Relaxed crystal structures

MgNi7H4 (I4/mmm), relaxed in PBE:
{"group": "I4/mmm", "cell": {"a": 5.126, "c": 7.63}, "sites": [["Mg", "2a", 0, 0, 0], ["Ni", "2b", 0, 0, 0.5], ["Ni", "4c", 0, 0.5, 0], ["Ni", "8f", 0.25, 0.25, 0.25], ["H", "4d", 0, 0.5, 0.25], ["H", "4e", 0, 0, 0.2788]]}

MgNi11H6 (P-3m1), relaxed in PBE:
{"group": "P-3m1", "cell": {"a": 5.176, "c": 6.357}, "sites": [["Mg", "1a", 0, 0, 0], ["Ni", "3e", 0.5, 0, 0], ["Ni", "2d", "1/3", "2/3", 0.3192], ["Ni", "6i", 0.832, 0.168, 0.335], ["H", "2d", "1/3", "2/3", 0.8433], ["H", "1b", 0, 0, 0.5], ["H", "3f", 0.5, 0, 0.5]]}

MgNi11H6 (P-3m1), relaxed in PBE:
{"group": "P-3m1", "cell": {"a": 5.187, "c": 6.357}, "sites": [["Mg", "1a", 0, 0, 0], ["Ni", "3e", 0.5, 0, 0], ["Ni", "2d", "1/3", "2/3", 0.343], ["Ni", "6i", 0.8307, 0.1693, 0.3391], ["H", "6i", 0.1772, 0.8228, 0.2005]]}

MgV7H8 (Fm-3m), relaxed in PBE:
{"group": "Fm-3m", "cell": {"a": 7.968}, "sites": [["Mg", "4a", 0, 0, 0], ["V", "4b", 0.5, 0.5, 0.5], ["V", "24d", 0, 0.25, 0.25], ["H", "8c", 0.25, 0.25, 0.25], ["H", "24e", 0.268, 0, 0]]}

MgTi8H7 (P-3m1), relaxed in PBE:
{"group": "P-3m1", "cell": {"a": 2.972, "c": 21.89}, "sites": [["Mg", "1a", 0, 0, 0], ["Ti", "2d", "1/3", "2/3", 0.1159], ["Ti", "2d", "2/3", "1/3", 0.2252], ["Ti", "2c", 0, 0, 0.3341], ["Ti", "2d", "1/3", "2/3", 0.4448], ["H", "2c", 0, 0, 0.1703], ["H", "2d", "1/3", "2/3", 0.28], ["H", "2d", "2/3", "1/3", 0.3897], ["H", "1b", 0, 0, 0.5]]}

MgTi10H8 (R-3m), relaxed in PBE:
{"group": "R-3m", "cell": {"a": 2.962, "c": 80.292}, "sites": [["Mg", "3a", 0, 0, 0], ["Ti", "6c", 0, 0, 0.365], ["Ti", "6c", 0, 0, 0.7283], ["Ti", "6c", 0, 0, 0.0913], ["Ti", "6c", 0, 0, 0.4549], ["Ti", "6c", 0, 0, 0.8189], ["H", "6c", 0, 0, 0.0465], ["H", "6c", 0, 0, 0.4099], ["H", "6c", 0, 0, 0.7733], ["H", "6c", 0, 0, 0.1365]]}

MgTi10H8 (I4/mmm), relaxed in PBE:
{"group": "I4/mmm", "cell": {"a": 2.917, "c": 48.073}, "sites": [["Mg", "2a", 0, 0, 0], ["Ti", "4e", 0, 0, 0.5504], ["Ti", "4e", 0, 0, 0.092], ["Ti", "4e", 0, 0, 0.638], ["Ti", "4e", 0, 0, 0.1826], ["Ti", "4e", 0, 0, 0.7279], ["H", "4e", 0, 0, 0.5936], ["H", "4e", 0, 0, 0.1382], ["H", "4e", 0, 0, 0.6825], ["H", "4e", 0, 0, 0.2278]]}

MgV11H8 (P4/mmm), relaxed in PBE:
{"group": "P4/mmm", "cell": {"a": 2.913, "c": 21.926}, "sites": [["Mg", "1a", 0, 0, 0], ["V", "2h", 0.5, 0.5, 0.0959], ["V", "2g", 0, 0, 0.172], ["V", "2h", 0.5, 0.5, 0.2574], ["V", "2g", 0, 0, 0.3391], ["V", "2h", 0.5, 0.5, 0.4256], ["V", "1b", 0, 0, 0.5], ["H", "2h", 0.5, 0.5, 0.1761], ["H", "2g", 0, 0, 0.2561], ["H", "2h", 0.5, 0.5, 0.3407], ["H", "2g", 0, 0, 0.4199]]}

MgTi10H8 (I4/mmm), relaxed in PBE:
{"group": "I4/mmm", "cell": {"a": 2.787, "c": 52.73}, "sites": [["Mg", "2a", 0, 0, 0], ["Ti", "4e", 0, 0, 0.5473], ["Ti", "4e", 0, 0, 0.093], ["Ti", "4e", 0, 0, 0.6372], ["Ti", "4e", 0, 0, 0.1806], ["Ti", "4e", 0, 0, 0.7275], ["H", "4e", 0, 0, 0.0547], ["H", "4e", 0, 0, 0.5996], ["H", "4e", 0, 0, 0.675], ["H", "4e", 0, 0, 0.2343]]}

MgTi10H8 (Immm), relaxed in PBE:
{"group": "Immm", "cell": {"a": 2.997, "b": 4.074, "c": 33.222}, "sites": [["Mg", "2a", 0, 0, 0], ["Ti", "4i", 0, 0, 0.5477], ["Ti", "4i", 0, 0, 0.0912], ["Ti", "4i", 0, 0, 0.6371], ["Ti", "4i", 0, 0, 0.1825], ["Ti", "4i", 0, 0, 0.727], ["H", "4j", 0.5, 0, 0.5908], ["H", "4j", 0.5, 0, 0.1385], ["H", "4j", 0.5, 0, 0.6823], ["H", "4j", 0.5, 0, 0.2274]]}

MgNi11H6 (P31m), relaxed in PBE:
{"group": "P31m", "cell": {"a": 4.482, "c": 8.482}, "sites": [["Mg", "1a", 0, 0, 0], ["Ni", "2b", "1/3", "2/3", 0.0135], ["Ni", "3c", 0.3307, 0, 0.2717], ["Ni", "1a", 0, 0, 0.5127], ["Ni", "2b", "1/3", "2/3", 0.511], ["Ni", "3c", 0.3479, 0, 0.765], ["H", "3c", 0.6329, 0, 0.1544], ["H", "3c", 0.6767, 0, 0.6364]]}
